Relaxed structures from a DFT study of these cases:
- Ta in place of one Ru atom in the top plane of the Ru(10-10) surface
- Ta in place of one Ru atom 0.7 Å below the Ru(10-10) surface
- Ta in place of one Ru atom 3.0 Å below the Ru(10-10) surface
- Ta in place of one Ru atom 4.6 Å below the Ru(10-10) surface

They can include metastable forms, forms that only their symmetry keeps from distorting, and reference structures, such as a clean host or a free molecule. Many lattices were held, and may come from another functional. Learned potentials proposed many of the starting structures, and made any amorphous part.

A slab (59 Ru and 1 Ta atoms), relaxed in rev-vdW-DF2 with the first 18 atoms held:
60
Lattice="8.127 0 0 0 8.5463 0 0 0 23.7" pbc="T T F"
Ru 1.355 1.068 5.5
Ru 4.064 1.068 5.5
Ru 6.772 1.068 5.5
Ru 1.355 5.341 5.5
Ru 4.064 5.341 5.5
Ru 6.772 5.341 5.5
Ru 0 3.205 6.282
Ru 2.709 3.205 6.282
Ru 5.418 3.205 6.282
Ru 0 7.478 6.282
Ru 2.709 7.478 6.282
Ru 5.418 7.478 6.282
Ru 0 1.068 7.846
Ru 2.709 1.068 7.846
Ru 5.418 1.068 7.846
Ru 0 5.341 7.846
Ru 2.709 5.341 7.846
Ru 5.418 5.341 7.846
Ru 1.354 3.205 8.598
Ru 4.063 3.205 8.596
Ru 6.773 3.205 8.596
Ru 1.355 7.478 8.605
Ru 4.066 7.478 8.593
Ru 6.77 7.478 8.593
Ru 1.355 1.07 10.178
Ru 4.064 1.069 10.177
Ru 6.772 1.069 10.177
Ru 1.354 5.34 10.179
Ru 4.064 5.341 10.177
Ru 6.772 5.341 10.177
Ru 0.004 7.478 10.943
Ru 2.705 7.478 10.942
Ru 2.711 3.205 10.952
Ru 5.418 3.205 10.953
Ru 8.125 3.205 10.952
Ru 5.418 7.478 10.965
Ru -0.001 1.065 12.537
Ru 2.71 1.065 12.537
Ru 2.71 5.346 12.537
Ru 8.126 5.346 12.537
Ru 5.418 1.07 12.552
Ru 5.418 5.34 12.552
Ru 1.354 3.206 13.299
Ru 4.063 3.205 13.307
Ru 6.772 3.205 13.307
Ru 1.354 7.478 13.307
Ru 4.085 7.478 13.298
Ru 6.751 7.478 13.298
Ru 1.355 1.072 14.855
Ru 4.069 1.068 14.86
Ru 6.766 1.068 14.86
Ru 1.355 5.338 14.856
Ru 4.07 5.343 14.86
Ru 6.767 5.343 14.861
Ru 5.418 3.205 15.54
Ru 0.016 3.205 15.553
Ru 2.693 3.206 15.552
Ru 0.073 7.478 15.57
Ru 2.636 7.479 15.569
Ta 5.418 7.479 15.648

A slab (59 Ru and 1 Ta atoms), relaxed in rev-vdW-DF2 with the first 18 atoms held:
60
Lattice="8.127 0 0 0 8.5463 0 0 0 23.7" pbc="T T F"
Ru 1.355 1.068 5.5
Ru 4.064 1.068 5.5
Ru 6.772 1.068 5.5
Ru 1.355 5.341 5.5
Ru 4.064 5.341 5.5
Ru 6.772 5.341 5.5
Ru 0 3.205 6.282
Ru 2.709 3.205 6.282
Ru 5.418 3.205 6.282
Ru 0 7.478 6.282
Ru 2.709 7.478 6.282
Ru 5.418 7.478 6.282
Ru 0 1.068 7.846
Ru 2.709 1.068 7.846
Ru 5.418 1.068 7.846
Ru 0 5.341 7.846
Ru 2.709 5.341 7.846
Ru 5.418 5.341 7.846
Ru 1.354 3.205 8.6
Ru 4.064 3.206 8.594
Ru 6.772 3.206 8.594
Ru 1.354 7.478 8.6
Ru 4.064 7.477 8.594
Ru 6.772 7.477 8.594
Ru 1.354 1.068 10.184
Ru 4.064 1.068 10.172
Ru 6.772 1.068 10.172
Ru 1.354 5.341 10.182
Ru 4.063 5.341 10.178
Ru 6.773 5.341 10.178
Ru 0.002 3.204 10.955
Ru 2.707 3.204 10.955
Ru 5.418 3.205 10.952
Ru 0.001 7.478 10.955
Ru 2.707 7.478 10.955
Ru 5.418 7.478 10.952
Ru 2.723 1.068 12.528
Ru 5.418 1.068 12.539
Ru 8.113 1.068 12.528
Ru 2.719 5.341 12.538
Ru 5.418 5.341 12.534
Ru 8.116 5.341 12.538
Ru 1.354 3.203 13.316
Ru 4.054 3.201 13.318
Ru 6.781 3.201 13.317
Ru 1.354 7.479 13.316
Ru 4.054 7.481 13.318
Ru 6.781 7.481 13.317
Ru 1.354 5.341 14.844
Ru 4.082 5.341 14.841
Ru 6.753 5.341 14.841
Ta 1.354 1.068 14.918
Ru 4.069 1.068 14.88
Ru 6.767 1.068 14.879
Ru 5.417 3.191 15.558
Ru 2.739 3.267 15.589
Ru 8.096 3.267 15.589
Ru 2.739 7.415 15.589
Ru 8.096 7.415 15.589
Ru 5.418 7.491 15.558

A slab (59 Ru and 1 Ta atoms), relaxed in rev-vdW-DF2 with the first 18 atoms held:
60
Lattice="8.127 0 0 0 8.5463 0 0 0 23.7" pbc="T T F"
Ru 1.355 1.068 5.5
Ru 4.064 1.068 5.5
Ru 6.772 1.068 5.5
Ru 1.355 5.341 5.5
Ru 4.064 5.341 5.5
Ru 6.772 5.341 5.5
Ru 0 3.205 6.282
Ru 2.709 3.205 6.282
Ru 5.418 3.205 6.282
Ru 0 7.478 6.282
Ru 2.709 7.478 6.282
Ru 5.418 7.478 6.282
Ru 0 1.068 7.846
Ru 2.709 1.068 7.846
Ru 5.418 1.068 7.846
Ru 0 5.341 7.846
Ru 2.709 5.341 7.846
Ru 5.418 5.341 7.846
Ru 1.355 3.204 8.596
Ru 4.063 3.205 8.599
Ru 6.772 3.204 8.596
Ru 1.355 7.479 8.596
Ru 4.063 7.478 8.598
Ru 6.772 7.479 8.596
Ru 1.373 1.068 10.17
Ru 4.063 1.068 10.185
Ru 6.754 1.068 10.17
Ru 1.372 5.341 10.181
Ru 4.063 5.341 10.182
Ru 6.755 5.341 10.181
Ru 0 3.229 10.941
Ru 0 7.454 10.941
Ru 2.704 3.203 10.965
Ru 5.423 3.203 10.964
Ru 2.704 7.48 10.965
Ru 5.423 7.48 10.965
Ru 2.728 1.068 12.545
Ru 5.398 1.068 12.545
Ru 2.714 5.341 12.533
Ru 5.413 5.341 12.533
Ta 0 1.068 12.563
Ru 0 5.341 12.55
Ru 1.363 3.23 13.335
Ru 4.063 3.203 13.325
Ru 6.763 3.23 13.335
Ru 1.363 7.452 13.335
Ru 4.063 7.479 13.325
Ru 6.763 7.453 13.335
Ru 1.35 1.068 14.912
Ru 4.063 1.068 14.869
Ru 6.777 1.068 14.912
Ru 1.356 5.341 14.881
Ru 4.063 5.341 14.867
Ru 6.769 5.341 14.881
Ru 2.718 3.211 15.576
Ru 5.407 3.211 15.576
Ru 8.126 3.22 15.564
Ru -0.001 7.463 15.564
Ru 2.718 7.472 15.576
Ru 5.407 7.471 15.576

A slab (59 Ru and 1 Ta atoms), relaxed in rev-vdW-DF2 with the first 18 atoms held:
60
Lattice="8.127 0 0 0 8.5463 0 0 0 23.7" pbc="T T F"
Ru 1.355 1.068 5.5
Ru 4.064 1.068 5.5
Ru 6.772 1.068 5.5
Ru 1.355 5.341 5.5
Ru 4.064 5.341 5.5
Ru 6.772 5.341 5.5
Ru 0 3.205 6.282
Ru 2.709 3.205 6.282
Ru 5.418 3.205 6.282
Ru 0 7.478 6.282
Ru 2.709 7.478 6.282
Ru 5.418 7.478 6.282
Ru 0 1.068 7.846
Ru 2.709 1.068 7.846
Ru 5.418 1.068 7.846
Ru 0 5.341 7.846
Ru 2.709 5.341 7.846
Ru 5.418 5.341 7.846
Ru 1.35 3.205 8.583
Ru 4.063 3.205 8.605
Ru 6.777 3.205 8.583
Ru 1.349 7.478 8.574
Ru 4.064 7.478 8.608
Ru 6.778 7.478 8.574
Ru 1.366 1.097 10.174
Ru 4.063 1.07 10.192
Ru 6.76 1.096 10.174
Ru 1.366 5.313 10.174
Ru 4.063 5.34 10.192
Ru 6.76 5.313 10.174
Ru 0 3.205 10.97
Ru 2.713 3.205 10.988
Ru 5.413 3.205 10.987
Ta 0 7.478 10.97
Ru 2.727 7.478 10.971
Ru 5.4 7.478 10.971
Ru 0 1.091 12.585
Ru 2.7 1.065 12.554
Ru 5.427 1.065 12.554
Ru 0 5.319 12.585
Ru 2.701 5.345 12.554
Ru 5.426 5.345 12.554
Ru 1.375 3.205 13.335
Ru 4.063 3.205 13.328
Ru 6.752 3.205 13.335
Ru 4.063 7.478 13.331
Ru 1.363 7.478 13.36
Ru 6.763 7.478 13.36
Ru 1.358 1.071 14.891
Ru 4.063 1.069 14.885
Ru 6.768 1.071 14.89
Ru 1.357 5.339 14.891
Ru 4.063 5.341 14.886
Ru 6.769 5.339 14.891
Ru 2.71 3.205 15.577
Ru 5.414 3.205 15.576
Ru 8.126 3.205 15.573
Ru -0.001 7.478 15.588
Ru 2.722 7.478 15.588
Ru 5.404 7.478 15.588
